Relaxed structures from a DFT study of one Cl2 molecule in organosilicate glass (SiCOH) with CH2 as a quarter of its bridges (modelled as Si32C16O48H32)

They can include metastable forms, forms that only their symmetry keeps from distorting, and reference structures, such as a clean host or a free molecule. Many lattices were held, and may come from another functional. Learned potentials proposed many of the starting structures, and made any amorphous part.

A cell of the film with one added Cl2 (16 C, 2 Cl, 32 H, 48 O and 32 Si atoms), relaxed in r2SCAN+rVV10:
130
Lattice="12.0024 0.1335 0.069 0.1336 11.9619 -0.0575 0.0689 -0.0571 11.9627" pbc="T T T"
H 1.162 5.502 0.098
Si 3.217 9.636 0.079
H 7.226 0.177 0.154
H 4.376 7.581 0.404
C 4.747 8.62 0.354
O 10.429 9.966 0.443
O 5.272 2.768 0.626
C 8.287 11.785 0.56
H 8.82 0.694 0.713
O 6.355 5.023 1.467
Si 10.446 6.473 1.532
O 7.141 7.543 1.462
O 2.374 9.829 1.468
H 9.103 4.465 1.691
Si 5.958 8.656 1.751
Si 5.715 3.6 1.921
O 11.897 5.92 2.05
Si 10.472 9.561 2
O 6.658 10.087 2.063
C 9.087 5.439 2.195
Si 7.37 6.088 2.176
O 10.309 7.966 2.156
Si 7.927 11.105 2.231
Cl 11.815 2.971 2.321
Cl 11.736 0.985 2.564
O 11.901 10.047 2.582
O 6.826 2.742 2.709
Si 1.425 9.386 2.709
O 2.337 5.372 2.805
O 9.243 10.29 2.77
O 4.448 3.835 2.881
O 1.374 7.786 2.918
Si 0.987 6.221 3.118
O 5.181 8.165 3.108
H 9.301 5.252 3.256
O 7.458 0.271 3.397
O 6.893 6.267 3.74
H 4.191 11.807 3.69
Si 3.494 4.768 3.784
Si 7.198 1.782 3.96
O 1.949 10.105 4.045
H 9.216 3.1 4.064
Si 5.561 7.051 4.235
H 5.285 10.523 4.16
O 4.346 6.008 4.417
H 11.435 5.203 4.593
C 4.535 11.217 4.554
H 2.221 2.948 4.713
C 8.649 2.525 4.807
C 0.274 5.734 4.772
O 5.912 1.654 4.957
H 9.316 1.7 5.099
C 2.691 3.846 5.141
Si 3.069 10.287 5.188
H 11.849 6.739 5.355
O 5.87 7.774 5.652
O 3.471 8.807 5.736
Si 5.184 0.459 5.77
H 3.427 3.497 5.878
Si 1.367 4.829 5.985
H 9.654 5.629 6.016
H 7.92 5.881 6.172
Si 8.517 3.467 6.441
O 2.402 11.113 6.425
C 8.765 5.309 6.576
O 4.02 1.118 6.715
Si 4.715 8.321 6.657
O 6.403 11.73 6.729
O 2.012 5.975 6.931
H 11.08 0.279 7.009
O 0.516 3.812 6.951
H 6.126 3.59 7.143
O 9.813 2.874 7.256
H 9.524 11.864 7.29
Si 2.728 0.404 7.401
O 1.492 1.421 7.426
H 6.797 1.972 7.378
C 7.019 3.041 7.468
O 4.254 7.131 7.627
O 5.196 9.56 7.56
C 10.345 0.189 7.82
Si 6.331 10.649 7.949
O 7.757 9.911 8.035
Si 0.886 2.748 8.119
Si 2.764 6.744 8.116
H 11.354 6.218 8.238
Si 8.966 5.852 8.373
O 8.417 7.388 8.426
H 1.221 10.564 8.435
Si 10.12 1.905 8.521
O 1.926 8.07 8.496
O 10.218 9.355 8.534
O 3.232 11.843 8.828
H 10.939 4.673 8.918
Si 8.696 8.899 8.896
C 10.721 5.745 9.008
Si 10.871 10.808 8.966
O 11.587 2.456 9.057
O 2.019 3.364 9.087
Si 7.42 3.395 9.237
O 8.006 4.925 9.333
C 0.626 10.373 9.334
O 2.945 5.824 9.414
C 5.948 11.41 9.588
H 6.436 0.352 9.722
C 8.772 2.212 9.798
Si 1.219 8.699 9.83
H 8.347 1.245 10.089
O 6.062 3.285 10.148
H 0.929 11.126 10.072
Si 4.239 11.911 10.103
Si 2.367 4.522 10.178
H 6.343 10.726 10.348
O 10.048 11.331 10.293
O 12.091 7.797 10.421
O 4.154 1.484 10.642
Si 11.519 6.281 10.607
H 9.243 2.607 10.711
C 8.393 9.072 10.718
H 7.319 9.057 10.919
O 2.34 8.771 11.009
Si 4.804 2.889 11.077
O 3.618 3.988 11.071
C 0.87 4.982 11.132
H 8.786 8.164 11.197
O 3.669 11.006 11.337
H 5.368 8.592 11.365
H 0.372 4.054 11.452
Si 9.295 10.514 11.472
O 10.466 6.379 11.875

A cell of the film with one added Cl2 (16 C, 2 Cl, 32 H, 48 O and 32 Si atoms), relaxed in r2SCAN+rVV10:
130
Lattice="12.0024 0.1335 0.069 0.1336 11.9619 -0.0575 0.0689 -0.0571 11.9627" pbc="T T T"
H 1.266 5.795 0.031
H 7.208 0.18 0.13
Si 3.169 9.643 0.091
C 4.709 8.633 0.337
H 4.348 7.589 0.379
O 10.423 9.996 0.458
C 8.267 11.794 0.546
O 5.256 2.753 0.632
H 8.795 0.707 0.699
O 7.1 7.54 1.437
O 6.317 5.022 1.459
Si 10.406 6.497 1.532
O 2.337 9.806 1.486
Cl 11.984 1.133 1.61
H 9.077 4.467 1.666
Si 5.927 8.663 1.729
Si 5.685 3.601 1.923
O 11.866 5.993 2.048
Si 10.438 9.574 2.013
O 6.636 10.091 2.04
O 10.205 7.984 2.148
C 9.056 5.438 2.176
Si 7.337 6.09 2.158
Si 7.896 11.119 2.218
O 11.869 9.99 2.621
O 6.797 2.762 2.727
Si 1.399 9.373 2.74
O 2.292 5.345 2.807
O 9.216 10.326 2.774
O 4.413 3.829 2.879
O 1.394 7.777 2.996
Si 0.957 6.217 3.13
O 5.15 8.176 3.088
H 9.262 5.248 3.239
O 7.409 0.282 3.382
O 6.864 6.278 3.723
H 4.21 11.794 3.699
Si 3.464 4.768 3.782
Si 7.165 1.786 3.967
O 1.927 10.141 4.05
H 9.193 3.089 4.069
Si 5.53 7.062 4.213
H 5.281 10.508 4.209
O 4.316 6.017 4.396
H 11.438 5.114 4.561
C 4.528 11.214 4.579
C 8.62 2.522 4.815
H 2.235 2.934 4.75
C 0.236 5.683 4.769
O 5.888 1.656 4.976
H 9.28 1.695 5.118
C 2.684 3.851 5.161
Si 3.043 10.3 5.195
H 11.753 6.662 5.345
O 5.837 7.79 5.629
O 3.43 8.815 5.738
Si 5.163 0.463 5.795
H 3.431 3.53 5.898
Si 1.343 4.821 5.995
H 9.643 5.63 6.025
H 7.911 5.899 6.182
Si 8.487 3.477 6.444
O 2.375 11.13 6.43
C 8.751 5.316 6.583
Si 4.686 8.326 6.642
O 3.994 1.126 6.733
O 6.377 11.743 6.767
O 1.974 5.986 6.927
H 11.028 0.284 6.987
O 0.503 3.808 6.979
H 6.099 3.624 7.14
O 9.783 2.883 7.261
H 9.475 11.861 7.275
Si 2.706 0.405 7.422
H 6.748 1.997 7.374
O 1.474 1.427 7.472
C 6.983 3.062 7.467
O 4.238 7.123 7.6
O 5.163 9.562 7.553
C 10.297 0.189 7.801
Si 6.296 10.643 7.97
Si 2.756 6.733 8.109
O 7.718 9.9 8.053
Si 0.854 2.75 8.154
H 11.357 6.156 8.248
H 1.166 10.524 8.33
Si 8.954 5.848 8.386
O 8.399 7.381 8.44
Si 10.066 1.894 8.515
O 1.925 8.052 8.517
O 10.186 9.356 8.509
O 3.213 11.828 8.841
Si 8.675 8.895 8.904
Si 10.841 10.806 8.941
H 10.901 4.651 8.992
C 10.708 5.731 9.032
O 11.537 2.439 9.069
O 1.937 3.364 9.172
Si 7.384 3.4 9.238
O 7.994 4.919 9.343
C 0.608 10.38 9.262
O 2.977 5.786 9.38
C 5.909 11.375 9.623
H 6.421 0.297 9.786
C 8.718 2.194 9.788
Si 1.188 8.721 9.812
H 0.944 11.16 9.953
H 8.283 1.226 10.059
Si 4.207 11.907 10.125
O 6.029 3.3 10.152
Si 2.354 4.548 10.21
O 10.032 11.321 10.277
O 12.021 7.856 10.388
H 6.28 10.662 10.368
O 4.133 1.489 10.637
Si 11.498 6.327 10.614
H 9.185 2.567 10.711
C 8.395 9.066 10.729
H 7.324 9.035 10.945
O 2.283 8.795 11.014
Si 4.78 2.89 11.087
O 3.594 3.989 11.103
C 0.914 5.13 11.179
H 8.807 8.163 11.202
H 5.323 8.619 11.345
O 3.615 11.025 11.365
Si 9.288 10.519 11.473
Cl 11.949 1.697 11.68
H 0.466 4.263 11.685
O 10.436 6.407 11.872
